Relaxed structures: Pm-3n Nb3Au(110) on Im-3m W(110)

2 cells of Nb3Au(110) on 11 of W(110), with [001] along [1-13]; the film is strained by +0.7% and +0.7% in the plane and −0.8% along its normal. The learned potential PET-MAD placed the film on the substrate, for up to three pairs of terminations. DFT then relaxed up to 6 Å on each side of the interface, with the rest of the substrate held and the rest of the film rigid, and the same atoms of each slab alone.

The interface (16 Au, 48 Nb and 66 W atoms), relaxed in r2SCAN+rVV10:
130
Lattice="0.9119 5.1584 0 -14.5901 2.5792 0 0 0 40.32" pbc="T T F"
W -7.294 1.292 7.019
W -4.559 1.292 7.019
W -1.823 1.292 7.019
W -13.677 3.871 7.019
W -10.942 3.871 7.019
W -8.206 3.871 7.019
W -5.47 3.871 7.019
W -2.735 3.871 7.019
W 0.001 3.872 7.019
W -11.854 6.451 7.019
W -9.118 6.451 7.019
W 0.001 0.001 9.17
W -11.853 2.58 9.17
W -9.118 2.58 9.17
W -6.382 2.58 9.17
W -3.646 2.58 9.17
W -0.911 2.58 9.17
W -12.765 5.16 9.17
W -10.029 5.16 9.17
W -7.294 5.16 9.17
W -4.558 5.16 9.17
W -1.822 5.16 9.17
W -7.295 1.29 11.398
W -4.559 1.29 11.398
W -1.824 1.29 11.398
W -13.678 3.869 11.398
W -10.943 3.869 11.398
W -8.207 3.869 11.398
W -5.471 3.869 11.398
W -2.736 3.869 11.398
W 0 3.869 11.398
W -11.854 6.448 11.398
W -9.119 6.448 11.398
W -11.846 2.568 13.632
W -9.119 2.579 13.643
W -6.381 2.588 13.641
W -3.655 2.587 13.635
W -0.923 2.573 13.622
W -12.76 5.153 13.621
W -10.025 5.152 13.639
W -7.299 5.16 13.642
W -4.561 5.167 13.64
W -1.834 5.165 13.626
W 0.909 5.154 13.616
W -13.675 3.835 15.816
W -0.022 3.846 15.817
W -7.289 1.313 15.867
W -4.558 1.301 15.886
W -1.836 1.301 15.855
W -10.942 3.845 15.882
W -8.22 3.872 15.888
W -5.454 3.903 15.881
W -2.742 3.893 15.874
W -11.842 6.424 15.854
W -9.133 6.454 15.893
W 0.891 5.08 17.924
W -6.348 2.617 18.036
W -12.801 5.045 18.017
W -7.306 5.228 18.02
W -0.907 2.559 18.06
W -3.583 2.697 18.092
W -10.078 5.112 18.123
W -1.797 5.238 18.137
W -11.893 2.507 18.195
W -9.156 2.603 18.199
W -4.511 5.21 18.22
Nb -13.933 6.002 20.24
Nb -7.272 1.474 20.291
Nb -14.184 3.411 20.258
Nb -6.79 4.036 20.323
Nb -4.311 2.111 20.536
Nb -11.317 3.991 20.522
Nb -9.243 6.125 20.509
Nb -2.23 4.373 20.589
Au -1.58 1.925 21.734
Au -4.658 4.952 21.736
Au -8.905 3.286 21.782
Au -11.807 6.691 21.785
Nb -5.976 2.59 22.67
Nb -13.214 4.235 22.657
Nb -0.216 4.386 22.653
Nb -7.534 5.692 22.669
Nb -3.584 0.945 23.5
Nb -10.405 4.936 23.55
Nb -10.796 2.349 23.637
Nb -3.046 3.521 23.593
Nb -0.569 1.821 24.48
Nb -7.86 3.092 24.494
Nb -5.595 5.344 24.463
Nb -12.896 6.675 24.473
Au -5.136 2.622 25.404
Au -12.431 3.912 25.404
Au -1.026 4.556 25.396
Au -8.321 5.846 25.396
Nb -2.401 2.143 26.306
Nb -9.696 3.433 26.306
Nb -3.752 5.035 26.301
Nb -11.048 6.325 26.301
Nb -7.188 1.663 27.228
Nb -14.483 2.952 27.228
Nb -6.729 4.242 27.229
Nb -14.024 5.531 27.229
Nb -4.216 2.46 28.148
Nb -11.511 3.75 28.148
Nb -1.944 4.717 28.15
Nb -9.239 6.007 28.15
Au -1.484 1.977 29.045
Au -8.78 3.266 29.045
Au -4.676 5.2 29.036
Au -11.971 6.49 29.036
Nb -6.095 2.793 29.993
Nb -13.39 4.083 29.993
Nb -0.06 4.386 29.991
Nb -7.355 5.676 29.991
Nb -3.538 1.014 30.837
Nb -10.834 2.304 30.837
Nb -3.085 3.592 30.835
Nb -10.38 4.881 30.835
Nb -0.632 1.823 31.787
Nb -7.927 3.113 31.787
Nb -5.53 5.349 31.784
Nb -12.825 6.639 31.784
Au -5.2 2.631 32.674
Au -12.495 3.92 32.674
Au -0.967 4.541 32.668
Au -8.262 5.831 32.668
Nb -2.531 2.162 33.331
Nb -9.826 3.452 33.331
Nb -3.634 5.014 33.333
Nb -10.93 6.304 33.333

The strained slab of Pm-3n Nb3Au(110) alone (16 Au and 48 Nb atoms), relaxed in r2SCAN+rVV10:
64
Lattice="0.9119 5.1584 0 -14.5901 2.5792 0 0 0 26.88" pbc="T T F"
Nb -7.208 1.654 6.919
Nb -14.503 2.944 6.919
Nb -6.754 4.229 6.918
Nb -14.049 5.519 6.918
Nb -4.276 2.466 7.571
Nb -11.571 3.756 7.571
Nb -1.937 4.71 7.571
Nb -9.232 5.999 7.571
Au -1.629 1.996 8.286
Au -8.924 3.285 8.286
Au -4.583 5.18 8.285
Au -11.879 6.469 8.285
Nb -6.067 2.781 9.289
Nb -13.362 4.071 9.289
Nb -0.143 4.393 9.285
Nb -7.438 5.683 9.285
Nb -3.562 1.007 10.236
Nb -10.857 2.296 10.236
Nb -3.108 3.587 10.235
Nb -10.403 4.876 10.235
Nb -0.647 1.822 11.116
Nb -7.942 3.112 11.116
Nb -5.567 5.352 11.119
Nb -12.863 6.641 11.119
Au -5.161 2.618 12.064
Au -12.456 3.908 12.064
Au -1.051 4.552 12.056
Au -8.346 5.842 12.056
Nb -2.427 2.14 12.966
Nb -9.722 3.429 12.966
Nb -3.778 5.032 12.961
Nb -11.073 6.321 12.961
Nb -7.214 1.659 13.888
Nb -14.509 2.949 13.888
Nb -6.754 4.238 13.889
Nb -14.05 5.528 13.889
Nb -4.241 2.456 14.809
Nb -11.537 3.746 14.809
Nb -1.97 4.713 14.811
Nb -9.265 6.003 14.811
Au -1.51 1.973 15.706
Au -8.805 3.263 15.706
Au -4.702 5.197 15.696
Au -11.997 6.486 15.696
Nb -6.121 2.79 16.653
Nb -13.416 4.079 16.653
Nb -0.085 4.382 16.651
Nb -7.381 5.672 16.651
Nb -3.564 1.011 17.497
Nb -10.859 2.3 17.497
Nb -3.11 3.588 17.496
Nb -10.405 4.877 17.496
Nb -0.658 1.82 18.448
Nb -7.953 3.109 18.448
Nb -5.556 5.345 18.445
Nb -12.851 6.635 18.445
Au -5.226 2.627 19.334
Au -12.521 3.917 19.334
Au -0.992 4.537 19.328
Au -8.287 5.827 19.328
Nb -2.557 2.158 19.991
Nb -9.852 3.448 19.991
Nb -3.66 5.011 19.993
Nb -10.955 6.3 19.993

The interface (16 Au, 48 Nb and 66 W atoms), relaxed in r2SCAN+rVV10:
130
Lattice="0.9119 5.1584 0 -14.5901 2.5792 0 0 0 40.32" pbc="T T F"
W -7.294 1.292 6.79
W -4.559 1.292 6.79
W -1.823 1.292 6.79
W -13.677 3.871 6.79
W -10.942 3.871 6.79
W -8.206 3.871 6.79
W -5.47 3.871 6.79
W -2.735 3.871 6.79
W 0.001 3.872 6.79
W -11.854 6.451 6.79
W -9.118 6.451 6.79
W 0.001 0.001 8.941
W -11.853 2.58 8.941
W -9.118 2.58 8.941
W -6.382 2.58 8.941
W -3.646 2.58 8.941
W -0.911 2.58 8.941
W -12.765 5.16 8.941
W -10.029 5.16 8.941
W -7.294 5.16 8.941
W -4.558 5.16 8.941
W -1.822 5.16 8.941
W -7.295 1.29 11.169
W -4.559 1.29 11.169
W -1.824 1.29 11.169
W -13.678 3.869 11.169
W -10.943 3.869 11.169
W -8.207 3.869 11.169
W -5.471 3.869 11.169
W -2.736 3.869 11.169
W 0 3.869 11.169
W -11.854 6.448 11.169
W -9.119 6.448 11.169
W -11.85 2.588 13.408
W -9.118 2.585 13.411
W -6.388 2.579 13.402
W -3.648 2.579 13.398
W -0.914 2.577 13.402
W -12.76 5.158 13.402
W -10.025 5.163 13.41
W -7.297 5.16 13.411
W -4.56 5.161 13.406
W -1.826 5.159 13.406
W -13.676 7.733 13.402
W -7.312 1.298 15.645
W -4.561 1.287 15.629
W -1.828 1.29 15.625
W -13.684 3.882 15.629
W -5.47 3.863 15.625
W -2.73 3.859 15.64
W -0.005 3.866 15.623
W -11.843 6.448 15.625
W -10.933 3.875 15.66
W -8.211 3.876 15.66
W -9.114 6.463 15.658
W -14.577 2.6 17.8
W -6.385 2.597 17.824
W -1.834 5.115 17.848
W -12.75 5.195 17.814
W -4.557 5.157 17.808
W -3.658 2.534 17.892
W -11.873 2.605 17.859
W -9.134 2.595 17.932
W -0.957 2.603 17.938
W -9.994 5.211 17.902
W -7.28 5.159 17.892
Nb -7.13 1.296 20.03
Nb -14.087 4.277 20.04
Au -10.986 3.836 20.121
Nb -5.09 3.762 20.057
Nb -12.008 6.502 20.083
Au -4.066 0.761 20.194
Nb -8.145 3.803 20.197
Nb -0.477 4.945 20.242
Nb -9.107 6.346 20.438
Nb -2.225 2.975 20.56
Nb -5.516 2.049 22.135
Nb -12.731 3.267 22.1
Nb -13.846 6.154 22.141
Nb -6.591 4.849 22.161
Au -0.852 1.256 22.726
Au -8.222 2.433 22.726
Au -3.802 4.399 22.681
Au -11.085 5.674 22.73
Nb -3.456 1.673 23.681
Nb -10.78 2.953 23.714
Nb -1.218 3.963 23.686
Nb -8.538 5.178 23.711
Nb -6.001 3.435 24.629
Nb -13.261 4.748 24.593
Nb -5.519 6.028 24.599
Nb -12.843 7.348 24.639
Nb -1.665 1.35 25.516
Nb -8.96 2.64 25.516
Nb -3.024 4.251 25.514
Nb -10.319 5.541 25.514
Au -4.394 1.834 26.414
Au -11.689 3.123 26.414
Au -0.296 3.768 26.422
Au -7.592 5.058 26.422
Nb 0.175 1.024 27.319
Nb -7.12 2.313 27.319
Nb -4.857 4.58 27.324
Nb -12.152 5.869 27.324
Nb -2.349 2.809 28.246
Nb -9.645 4.099 28.246
Nb -1.89 5.388 28.246
Nb -9.185 6.678 28.246
Nb -5.28 1.993 29.226
Nb -12.575 3.282 29.226
Nb 0.594 3.612 29.189
Nb -6.701 4.902 29.189
Au -0.784 1.194 30.021
Au -8.079 2.484 30.021
Au -3.943 4.415 30.01
Au -11.239 5.705 30.01
Nb -1.327 3.95 30.997
Nb -8.622 5.24 30.997
Nb -3.461 1.672 31.185
Nb -10.756 2.961 31.185
Nb -5.989 3.457 31.796
Nb -13.284 4.747 31.796
Nb -5.532 6.029 31.798
Nb -12.827 7.319 31.798
Nb -3.198 4.284 32.705
Nb -10.493 5.573 32.705
Nb -1.532 1.329 32.757
Nb -8.827 2.618 32.757
Au -0.382 3.78 33.532
Au -7.677 5.07 33.532

The strained slab of Pm-3n Nb3Au(110) alone (16 Au and 48 Nb atoms), relaxed in r2SCAN+rVV10:
64
Lattice="0.9119 5.1584 0 -14.5901 2.5792 0 0 0 28" pbc="T T F"
Au -4.464 1.869 6.918
Au -11.759 3.159 6.918
Nb -0.021 1.083 7.748
Nb -7.316 2.373 7.748
Nb -4.646 4.561 7.665
Nb -11.941 5.851 7.665
Nb -2.312 2.814 8.602
Nb -9.607 4.103 8.602
Nb -1.856 5.396 8.601
Nb -9.151 6.685 8.601
Nb -6.62 4.907 9.234
Nb -13.916 6.197 9.234
Nb -5.393 2.029 9.454
Nb -12.688 3.319 9.454
Au -0.695 1.2 10.421
Au -7.99 2.49 10.421
Au -3.977 4.439 10.386
Au -11.272 5.729 10.386
Nb -3.442 1.685 11.202
Nb -10.737 2.974 11.202
Nb -1.21 3.951 11.159
Nb -8.505 5.241 11.159
Nb -5.974 3.454 12.191
Nb -13.269 4.744 12.191
Nb -5.516 6.047 12.189
Nb -12.811 7.336 12.189
Nb -1.656 1.367 13.093
Nb -8.951 2.657 13.093
Nb -3.015 4.268 13.091
Nb -10.31 5.558 13.091
Au -4.385 1.851 13.99
Au -11.68 3.14 13.99
Au -0.287 3.785 13.998
Au -7.583 5.075 13.998
Nb 0.184 1.041 14.895
Nb -7.111 2.33 14.895
Nb -4.848 4.597 14.9
Nb -12.143 5.886 14.9
Nb -2.341 2.826 15.822
Nb -9.635 4.116 15.822
Nb -1.881 5.405 15.823
Nb -9.176 6.695 15.823
Nb -5.271 2.01 16.803
Nb -12.566 3.3 16.803
Nb 0.603 3.629 16.765
Nb -6.692 4.919 16.765
Au -0.775 1.211 17.598
Au -8.07 2.501 17.598
Au -3.934 4.432 17.586
Au -11.23 5.722 17.586
Nb -1.318 3.967 18.573
Nb -8.613 5.257 18.573
Nb -3.452 1.689 18.761
Nb -10.747 2.978 18.761
Nb -5.98 3.474 19.372
Nb -13.275 4.764 19.372
Nb -5.523 6.046 19.374
Nb -12.818 7.336 19.374
Nb -1.523 1.346 20.333
Nb -8.818 2.635 20.333
Nb -3.189 4.301 20.281
Nb -10.484 5.59 20.281
Au -0.373 3.797 21.108
Au -7.668 5.087 21.108

The interface (16 Au, 48 Nb and 66 W atoms), relaxed in r2SCAN+rVV10:
130
Lattice="0.9119 5.1584 0 -14.5901 2.5792 0 0 0 40.32" pbc="T T F"
W -7.294 1.292 7.089
W -4.559 1.292 7.089
W -1.823 1.292 7.089
W -13.677 3.871 7.089
W -10.942 3.871 7.089
W -8.206 3.871 7.089
W -5.47 3.871 7.089
W -2.735 3.871 7.089
W 0.001 3.872 7.089
W -11.854 6.451 7.089
W -9.118 6.451 7.089
W 0.001 0.001 9.24
W -11.853 2.58 9.24
W -9.118 2.58 9.24
W -6.382 2.58 9.24
W -3.646 2.58 9.24
W -0.911 2.58 9.24
W -12.765 5.16 9.24
W -10.029 5.16 9.24
W -7.294 5.16 9.24
W -4.558 5.16 9.24
W -1.822 5.16 9.24
W -7.295 1.29 11.468
W -4.559 1.29 11.468
W -1.824 1.29 11.468
W -13.678 3.869 11.468
W -10.943 3.869 11.468
W -8.207 3.869 11.468
W -5.471 3.869 11.468
W -2.736 3.869 11.468
W 0 3.869 11.468
W -11.854 6.448 11.468
W -9.119 6.448 11.468
W -14.58 2.587 13.701
W -11.865 2.572 13.701
W -9.121 2.567 13.698
W -6.379 2.575 13.709
W -3.649 2.586 13.7
W -0.903 2.594 13.699
W -10.04 5.144 13.698
W -12.766 5.159 13.711
W -7.293 5.152 13.701
W -4.564 5.163 13.709
W -1.821 5.172 13.698
W -1.802 1.329 15.898
W -10.977 3.845 15.938
W -8.205 3.832 15.914
W -2.737 3.908 15.913
W 0.035 3.895 15.939
W -9.141 6.412 15.898
W -4.572 1.313 15.953
W -13.662 3.886 15.968
W -5.472 3.869 15.953
W -11.871 6.434 15.968
W -6.371 6.426 15.954
W -9.175 2.459 18.036
W -1.767 5.279 18.035
W -3.631 2.658 18.119
W -0.86 2.69 18.092
W -10.084 5.051 18.088
W -7.313 5.08 18.122
W -14.54 2.617 18.206
W -11.906 2.554 18.205
W -6.387 2.563 18.265
W -4.557 5.178 18.262
W -12.767 5.166 18.379
Nb -1.562 1.45 20.223
Nb -8.422 3.542 20.211
Nb -2.549 4.217 20.212
Nb -9.413 6.306 20.22
Au -11.216 3.872 20.612
Au 0.247 3.891 20.608
Au -4.327 1.994 20.672
Au -6.651 5.776 20.676
Nb -13.918 3.886 21.601
Nb -11.642 6.46 21.605
Nb -6.614 2.918 21.856
Nb -4.355 4.856 21.857
Nb -2.248 0.469 22.675
Nb -9.636 2.138 22.672
Nb -1.948 3.086 22.694
Nb -9.027 4.68 22.696
Nb -12.091 3.781 23.416
Nb -13.471 6.565 23.414
Nb -4.829 2.373 23.556
Nb -6.142 5.393 23.556
Au -0.183 1.588 24.427
Au -10.789 6.181 24.431
Au -7.523 2.941 24.519
Au -3.45 4.825 24.522
Nb -2.968 2.104 25.361
Nb -10.263 3.394 25.361
Nb -0.704 4.37 25.366
Nb -7.999 5.66 25.366
Nb -5.944 1.31 26.289
Nb -13.239 2.6 26.289
Nb -5.492 3.89 26.289
Nb -12.787 5.179 26.289
Nb -1.159 1.786 27.211
Nb -8.454 3.075 27.211
Nb -2.519 4.687 27.209
Nb -9.814 5.977 27.209
Au -3.888 2.269 28.108
Au -11.183 3.559 28.108
Au 0.209 4.204 28.116
Au -7.086 5.494 28.116
Nb -6.64 2.756 29.052
Nb -13.935 4.046 29.052
Nb -4.326 5.008 29.058
Nb -11.621 6.297 29.058
Nb -2.302 0.663 29.924
Nb -9.597 1.953 29.924
Nb -1.842 3.243 29.929
Nb -9.137 4.532 29.929
Nb -4.785 2.427 30.854
Nb -12.08 3.716 30.854
Nb -6.189 5.332 30.852
Nb -13.484 6.621 30.852
Au -0.298 1.631 31.811
Au -7.593 2.92 31.811
Au -3.377 4.839 31.824
Au -10.673 6.128 31.824
Nb -2.951 2.108 32.526
Nb -10.246 3.398 32.526
Nb -0.722 4.37 32.525
Nb -8.017 5.66 32.525
Nb -5.944 1.312 33.288
Nb -13.239 2.602 33.288
Nb -5.496 3.892 33.288
Nb -12.791 5.182 33.288

The strained slab of Pm-3n Nb3Au(110) alone (16 Au and 48 Nb atoms), relaxed in r2SCAN+rVV10:
64
Lattice="0.9119 5.1584 0 -14.5901 2.5792 0 0 0 26.88" pbc="T T F"
Nb -1.255 1.817 6.886
Nb -8.55 3.106 6.886
Nb -2.421 4.676 6.886
Nb -9.716 5.966 6.886
Au -3.96 2.29 7.509
Au -11.255 3.58 7.509
Au 0.284 4.204 7.507
Au -7.011 5.493 7.507
Nb -6.608 2.761 8.43
Nb -13.903 4.051 8.43
Nb -4.363 5.022 8.43
Nb -11.658 6.311 8.43
Nb -2.295 0.667 9.303
Nb -9.59 1.957 9.303
Nb -1.838 3.246 9.303
Nb -9.133 4.536 9.303
Nb -4.848 2.447 10.255
Nb -12.143 3.736 10.255
Nb -6.125 5.335 10.252
Nb -13.42 6.624 10.252
Au -0.267 1.64 11.157
Au -7.562 2.929 11.157
Au -3.411 4.852 11.159
Au -10.706 6.142 11.159
Nb -2.968 2.111 12.067
Nb -10.263 3.401 12.067
Nb -0.704 4.378 12.072
Nb -7.999 5.667 12.072
Nb -5.944 1.318 12.994
Nb -13.239 2.607 12.994
Nb -5.492 3.897 12.994
Nb -12.787 5.187 12.994
Nb -1.159 1.793 13.916
Nb -8.454 3.083 13.916
Nb -2.519 4.694 13.914
Nb -9.814 5.984 13.914
Au -3.888 2.277 14.813
Au -11.183 3.566 14.813
Au 0.209 4.212 14.821
Au -7.086 5.501 14.821
Nb -6.64 2.763 15.757
Nb -13.935 4.053 15.757
Nb -4.326 5.015 15.763
Nb -11.621 6.304 15.763
Nb -2.302 0.67 16.629
Nb -9.597 1.96 16.629
Nb -1.842 3.25 16.635
Nb -9.137 4.54 16.635
Nb -4.785 2.434 17.559
Nb -12.08 3.724 17.559
Nb -6.189 5.339 17.557
Nb -13.484 6.629 17.557
Au -0.298 1.638 18.516
Au -7.593 2.927 18.516
Au -3.378 4.846 18.529
Au -10.673 6.136 18.529
Nb -2.951 2.116 19.231
Nb -10.246 3.405 19.231
Nb -0.722 4.377 19.23
Nb -8.017 5.667 19.23
Nb -5.944 1.319 19.993
Nb -13.239 2.609 19.993
Nb -5.496 3.9 19.993
Nb -12.791 5.189 19.993
